Relaxed structures from a DFT study of RuCl2(CO)3 adsorbed on Al-terminated RuAl(100)

They can include metastable forms and reference structures, such as a clean host or a free molecule. Learned potentials proposed many of the starting structures, and made any amorphous part.

A slab (Al48C3Cl2O3Ru37), relaxed in rev-vdW-DF2 with the first 48 atoms held:
93
Lattice="10.7907 0 0 -4.1503 9.9606 0 0 0 27.5" pbc="T T F"
Al 0 0 6
Al 4.15 0.83 6
Al 8.3 1.66 6
Al 1.66 2.49 6
Al 5.81 3.32 6
Al -0.83 4.15 6
Al 3.32 4.98 6
Al 7.471 5.81 6
Al 0.83 6.64 6
Al 4.98 7.471 6
Al -1.66 8.3 6
Al 2.49 9.131 6
Ru 2.075 0.415 7.496
Ru 6.225 1.245 7.496
Ru -0.415 2.075 7.496
Ru 3.735 2.905 7.496
Ru 7.886 3.735 7.496
Ru 1.245 4.565 7.496
Ru 5.395 5.395 7.496
Ru -1.245 6.225 7.496
Ru 2.905 7.056 7.496
Ru 7.055 7.886 7.496
Ru 0.415 8.716 7.496
Ru 4.565 9.546 7.496
Al 0 0 8.993
Al 4.15 0.83 8.993
Al 8.3 1.66 8.993
Al 1.66 2.49 8.993
Al 5.81 3.32 8.993
Al -0.83 4.15 8.993
Al 3.32 4.98 8.993
Al 7.471 5.81 8.993
Al 0.83 6.64 8.993
Al 4.98 7.471 8.993
Al -1.66 8.3 8.993
Al 2.49 9.131 8.993
Ru 2.075 0.415 10.489
Ru 6.225 1.245 10.489
Ru -0.415 2.075 10.489
Ru 3.735 2.905 10.489
Ru 7.886 3.735 10.489
Ru 1.245 4.565 10.489
Ru 5.395 5.395 10.489
Ru -1.245 6.225 10.489
Ru 2.905 7.056 10.489
Ru 7.055 7.886 10.489
Ru 0.415 8.716 10.489
Ru 4.565 9.546 10.489
Al 0 0.002 11.974
Al 4.153 0.831 11.991
Al 8.302 1.655 11.973
Al 1.662 2.49 11.987
Al 5.799 3.311 11.971
Al -0.827 4.159 11.972
Al 3.314 4.975 11.977
Al 7.473 5.815 11.966
Al 0.833 6.638 11.98
Al 4.982 7.475 11.972
Al -1.656 8.306 11.985
Al 2.486 9.128 11.983
Ru 2.088 0.42 13.525
Ru 6.219 1.233 13.53
Ru -0.404 2.085 13.527
Ru 7.882 3.739 13.507
Ru 1.245 4.544 13.543
Ru 5.396 5.393 13.512
Ru -1.253 6.246 13.533
Ru 2.91 7.062 13.541
Ru 7.073 7.889 13.526
Ru 0.406 8.723 13.538
Ru 4.557 9.541 13.539
Ru 3.718 2.887 13.551
Al 0.01 0.006 14.772
Al 8.301 1.666 14.78
Al 5.804 3.306 14.776
Al -0.838 4.162 14.79
Al 3.321 4.974 14.79
Al 7.467 5.813 14.792
Al 0.826 6.639 14.778
Al 5 7.468 14.795
Al 4.151 0.825 14.945
Al -1.654 8.339 14.931
Al 2.481 9.128 14.873
Al 1.664 2.453 14.955
O 2.146 9.279 16.94
C 1.104 9.824 17.188
Cl 1.628 2.17 17.265
Cl -1.745 8.582 17.269
Ru 3.733 0.715 17.694
C 4.69 2.299 17.837
O 5.3 3.282 17.912
C 3.321 0.552 19.619
O 3.348 0.394 20.758

A slab (Al48C3Cl2O3Ru37), relaxed in rev-vdW-DF2 with the first 48 atoms held:
93
Lattice="10.7907 0 0 -4.1503 9.9606 0 0 0 27.5" pbc="T T F"
Al 0 0 6
Al 4.15 0.83 6
Al 8.3 1.66 6
Al 1.66 2.49 6
Al 5.81 3.32 6
Al -0.83 4.15 6
Al 3.32 4.98 6
Al 7.471 5.81 6
Al 0.83 6.64 6
Al 4.98 7.471 6
Al -1.66 8.3 6
Al 2.49 9.131 6
Ru 2.075 0.415 7.496
Ru 6.225 1.245 7.496
Ru -0.415 2.075 7.496
Ru 3.735 2.905 7.496
Ru 7.886 3.735 7.496
Ru 1.245 4.565 7.496
Ru 5.395 5.395 7.496
Ru -1.245 6.225 7.496
Ru 2.905 7.056 7.496
Ru 7.055 7.886 7.496
Ru 0.415 8.716 7.496
Ru 4.565 9.546 7.496
Al 0 0 8.993
Al 4.15 0.83 8.993
Al 8.3 1.66 8.993
Al 1.66 2.49 8.993
Al 5.81 3.32 8.993
Al -0.83 4.15 8.993
Al 3.32 4.98 8.993
Al 7.471 5.81 8.993
Al 0.83 6.64 8.993
Al 4.98 7.471 8.993
Al -1.66 8.3 8.993
Al 2.49 9.131 8.993
Ru 2.075 0.415 10.489
Ru 6.225 1.245 10.489
Ru -0.415 2.075 10.489
Ru 3.735 2.905 10.489
Ru 7.886 3.735 10.489
Ru 1.245 4.565 10.489
Ru 5.395 5.395 10.489
Ru -1.245 6.225 10.489
Ru 2.905 7.056 10.489
Ru 7.055 7.886 10.489
Ru 0.415 8.716 10.489
Ru 4.565 9.546 10.489
Al 0.003 0.007 11.977
Al 4.151 0.827 11.99
Al 8.303 1.658 11.98
Al 1.661 2.488 11.986
Al 5.806 3.314 11.985
Al -0.837 4.144 11.973
Al 3.318 4.979 11.975
Al 7.467 5.806 11.966
Al 0.836 6.641 11.973
Al 4.976 7.467 11.972
Al -1.656 8.314 11.971
Al 2.491 9.136 11.983
Ru 2.084 0.437 13.549
Ru 6.215 1.251 13.538
Ru -0.396 2.083 13.542
Ru 3.735 2.89 13.525
Ru 7.863 3.734 13.534
Ru 1.24 4.551 13.528
Ru 5.399 5.377 13.527
Ru -1.251 6.226 13.507
Ru 2.905 7.064 13.539
Ru 7.058 7.886 13.512
Ru 0.423 8.725 13.53
Ru 4.561 9.538 13.54
Al 0.006 0.002 14.789
Al 8.3 1.663 14.778
Al -0.844 4.152 14.791
Al 3.318 4.968 14.772
Al 7.467 5.813 14.793
Al 0.824 6.638 14.78
Al 4.989 7.453 14.795
Al -1.65 8.311 14.775
Al 4.154 0.829 14.943
Al 5.776 3.298 14.934
Al 2.489 9.139 14.873
Al 1.695 2.499 14.954
O 2.222 9.388 16.938
C 5.466 0.177 17.186
Cl 1.936 2.631 17.265
Cl 5.507 3.282 17.273
Ru 4.088 1.246 17.691
C -1.149 9.708 17.813
O -1.814 8.761 17.875
C 4.059 1.669 19.621
O 4.192 1.684 20.763

A slab (Al48C3Cl2O3Ru37), relaxed in rev-vdW-DF2 with the first 48 atoms held:
93
Lattice="10.7907 0 0 -4.1503 9.9606 0 0 0 27.5" pbc="T T F"
Al 0 0 6
Al 4.15 0.83 6
Al 8.3 1.66 6
Al 1.66 2.49 6
Al 5.81 3.32 6
Al -0.83 4.15 6
Al 3.32 4.98 6
Al 7.471 5.81 6
Al 0.83 6.64 6
Al 4.98 7.471 6
Al -1.66 8.3 6
Al 2.49 9.131 6
Ru 2.075 0.415 7.496
Ru 6.225 1.245 7.496
Ru -0.415 2.075 7.496
Ru 3.735 2.905 7.496
Ru 7.886 3.735 7.496
Ru 1.245 4.565 7.496
Ru 5.395 5.395 7.496
Ru -1.245 6.225 7.496
Ru 2.905 7.056 7.496
Ru 7.055 7.886 7.496
Ru 0.415 8.716 7.496
Ru 4.565 9.546 7.496
Al 0 0 8.993
Al 4.15 0.83 8.993
Al 8.3 1.66 8.993
Al 1.66 2.49 8.993
Al 5.81 3.32 8.993
Al -0.83 4.15 8.993
Al 3.32 4.98 8.993
Al 7.471 5.81 8.993
Al 0.83 6.64 8.993
Al 4.98 7.471 8.993
Al -1.66 8.3 8.993
Al 2.49 9.131 8.993
Ru 2.075 0.415 10.489
Ru 6.225 1.245 10.489
Ru -0.415 2.075 10.489
Ru 3.735 2.905 10.489
Ru 7.886 3.735 10.489
Ru 1.245 4.565 10.489
Ru 5.395 5.395 10.489
Ru -1.245 6.225 10.489
Ru 2.905 7.056 10.489
Ru 7.055 7.886 10.489
Ru 0.415 8.716 10.489
Ru 4.565 9.546 10.489
Al 10.784 0.004 11.966
Al 4.156 0.831 11.981
Al 8.294 1.656 11.977
Al 1.671 2.484 11.973
Al 5.811 3.311 11.99
Al -0.837 4.152 11.969
Al 3.317 4.971 11.982
Al 7.459 5.807 11.97
Al 0.827 6.644 11.969
Al 4.996 7.472 11.986
Al -1.644 8.306 11.981
Al 2.481 9.146 11.988
Ru 2.079 0.391 13.521
Ru -0.414 2.081 13.515
Ru 3.753 2.92 13.543
Ru 7.864 3.743 13.54
Ru 1.246 4.559 13.52
Ru 5.374 5.386 13.534
Ru -1.261 6.242 13.502
Ru 2.917 7.064 13.483
Ru 7.084 7.897 13.503
Ru 4.553 9.52 13.537
Ru 6.226 1.249 13.558
Ru 0.423 8.71 13.565
Al 4.14 0.836 14.797
Al 8.311 1.65 14.787
Al 1.675 2.47 14.783
Al -0.841 4.171 14.781
Al 7.464 5.84 14.787
Al 0.805 6.62 14.758
Al 6.636 9.955 14.782
Al 3.281 4.971 14.895
Al 5.059 7.471 14.883
Al 2.483 9.154 14.904
Al 5.812 3.307 14.955
Al -1.656 8.299 15.001
C 3.532 7.581 16.787
O 2.815 8.57 16.81
Ru 4.392 6.018 17.032
Cl 5.898 3.707 17.169
Cl -1.699 8.259 17.196
C 3.013 4.929 17.814
O 2.077 4.431 18.281
C 5.58 6.612 18.462
O 6.2 6.995 19.352

A slab (Al48C3Cl2O3Ru37), relaxed in rev-vdW-DF2 with the first 48 atoms held:
93
Lattice="10.7907 0 0 -4.1503 9.9606 0 0 0 27.5" pbc="T T F"
Al 0 0 6
Al 4.15 0.83 6
Al 8.3 1.66 6
Al 1.66 2.49 6
Al 5.81 3.32 6
Al -0.83 4.15 6
Al 3.32 4.98 6
Al 7.471 5.81 6
Al 0.83 6.64 6
Al 4.98 7.471 6
Al -1.66 8.3 6
Al 2.49 9.131 6
Ru 2.075 0.415 7.496
Ru 6.225 1.245 7.496
Ru -0.415 2.075 7.496
Ru 3.735 2.905 7.496
Ru 7.886 3.735 7.496
Ru 1.245 4.565 7.496
Ru 5.395 5.395 7.496
Ru -1.245 6.225 7.496
Ru 2.905 7.056 7.496
Ru 7.055 7.886 7.496
Ru 0.415 8.716 7.496
Ru 4.565 9.546 7.496
Al 0 0 8.993
Al 4.15 0.83 8.993
Al 8.3 1.66 8.993
Al 1.66 2.49 8.993
Al 5.81 3.32 8.993
Al -0.83 4.15 8.993
Al 3.32 4.98 8.993
Al 7.471 5.81 8.993
Al 0.83 6.64 8.993
Al 4.98 7.471 8.993
Al -1.66 8.3 8.993
Al 2.49 9.131 8.993
Ru 2.075 0.415 10.489
Ru 6.225 1.245 10.489
Ru -0.415 2.075 10.489
Ru 3.735 2.905 10.489
Ru 7.886 3.735 10.489
Ru 1.245 4.565 10.489
Ru 5.395 5.395 10.489
Ru -1.245 6.225 10.489
Ru 2.905 7.056 10.489
Ru 7.055 7.886 10.489
Ru 0.415 8.716 10.489
Ru 4.565 9.546 10.489
Al 0.003 0.004 11.966
Al 4.152 0.831 11.974
Al 8.307 1.666 11.973
Al 1.664 2.496 11.985
Al 5.809 3.322 11.986
Al -0.833 4.153 11.98
Al 3.32 4.983 11.991
Al 7.468 5.803 11.977
Al 0.829 6.635 11.983
Al 4.976 7.457 11.971
Al -1.656 8.304 11.972
Al 2.485 9.13 11.973
Ru 2.072 0.433 13.526
Ru 6.231 1.259 13.527
Ru -0.393 2.076 13.534
Ru 3.735 2.92 13.525
Ru 7.866 3.727 13.542
Ru 1.255 4.559 13.538
Ru 5.386 5.373 13.55
Ru -1.241 6.233 13.541
Ru 2.897 7.046 13.53
Ru 7.053 7.885 13.512
Ru 0.415 8.706 13.539
Ru 4.571 9.544 13.507
Al 4.152 0.842 14.772
Al 8.315 1.657 14.791
Al -0.83 4.146 14.778
Al 7.465 5.808 14.789
Al 4.97 7.46 14.775
Al -1.669 8.318 14.795
Al 2.496 9.133 14.78
Al -4.147 9.958 14.793
Al 1.693 2.511 14.932
Al 3.316 4.98 14.943
Al 0.832 6.632 14.873
Al 5.775 3.31 14.954
O 1.099 6.382 16.939
C 2.004 5.631 17.187
Cl 1.957 2.525 17.271
Cl 5.529 3.172 17.265
Ru 3.379 4.557 17.692
C 4.471 6.051 17.824
O 5.142 6.995 17.892
C 3.4 4.125 19.62
O 3.257 4.101 20.761

A slab (Al48C3Cl2O3Ru37), relaxed in rev-vdW-DF2 with the first 48 atoms held:
93
Lattice="10.7907 0 0 -4.1503 9.9606 0 0 0 27.5" pbc="T T F"
Al 0 0 6
Al 4.15 0.83 6
Al 8.3 1.66 6
Al 1.66 2.49 6
Al 5.81 3.32 6
Al -0.83 4.15 6
Al 3.32 4.98 6
Al 7.471 5.81 6
Al 0.83 6.64 6
Al 4.98 7.471 6
Al -1.66 8.3 6
Al 2.49 9.131 6
Ru 2.075 0.415 7.496
Ru 6.225 1.245 7.496
Ru -0.415 2.075 7.496
Ru 3.735 2.905 7.496
Ru 7.886 3.735 7.496
Ru 1.245 4.565 7.496
Ru 5.395 5.395 7.496
Ru -1.245 6.225 7.496
Ru 2.905 7.056 7.496
Ru 7.055 7.886 7.496
Ru 0.415 8.716 7.496
Ru 4.565 9.546 7.496
Al 0 0 8.993
Al 4.15 0.83 8.993
Al 8.3 1.66 8.993
Al 1.66 2.49 8.993
Al 5.81 3.32 8.993
Al -0.83 4.15 8.993
Al 3.32 4.98 8.993
Al 7.471 5.81 8.993
Al 0.83 6.64 8.993
Al 4.98 7.471 8.993
Al -1.66 8.3 8.993
Al 2.49 9.131 8.993
Ru 2.075 0.415 10.489
Ru 6.225 1.245 10.489
Ru -0.415 2.075 10.489
Ru 3.735 2.905 10.489
Ru 7.886 3.735 10.489
Ru 1.245 4.565 10.489
Ru 5.395 5.395 10.489
Ru -1.245 6.225 10.489
Ru 2.905 7.056 10.489
Ru 7.055 7.886 10.489
Ru 0.415 8.716 10.489
Ru 4.565 9.546 10.489
Al 0.002 0.017 11.977
Al 4.134 0.825 11.985
Al 8.316 1.685 11.971
Al 1.651 2.478 11.996
Al 5.814 3.336 11.985
Al -0.839 4.134 11.986
Al 3.32 4.994 11.99
Al 7.47 5.794 11.97
Al 0.847 6.653 11.985
Al 4.976 7.461 11.981
Al -1.641 8.305 11.978
Al 2.472 9.104 11.97
Ru 2.044 0.377 13.538
Ru 6.223 1.243 13.479
Ru 3.738 2.907 13.468
Ru 1.241 4.564 13.503
Ru 5.39 5.425 13.528
Ru -1.245 6.241 13.518
Ru 7.085 7.894 13.478
Ru 0.398 8.736 13.54
Ru 4.555 9.545 13.451
Ru -0.39 2.052 13.606
Ru 7.864 3.732 13.556
Ru 2.943 7.044 13.609
Al 8.285 1.642 14.784
Al -0.831 4.161 14.796
Al 7.463 5.827 14.785
Al 0.832 6.651 14.796
Al 2.477 9.146 14.786
Al 4.12 0.855 14.88
Al 1.713 2.478 14.901
Al 5.774 3.325 14.898
Al 3.323 4.932 14.912
Al 5.041 7.531 14.914
Al 6.597 9.894 14.917
Al -1.641 8.297 14.999
Ru 3.742 2.884 16.529
Cl 5.718 8.74 16.876
Cl -1.456 8.194 17.175
C 4.97 1.652 17.326
C 4.15 4.535 17.41
C 2.13 2.406 17.461
O 5.728 0.965 17.881
O 4.452 5.464 18.041
O 1.246 2.12 18.159
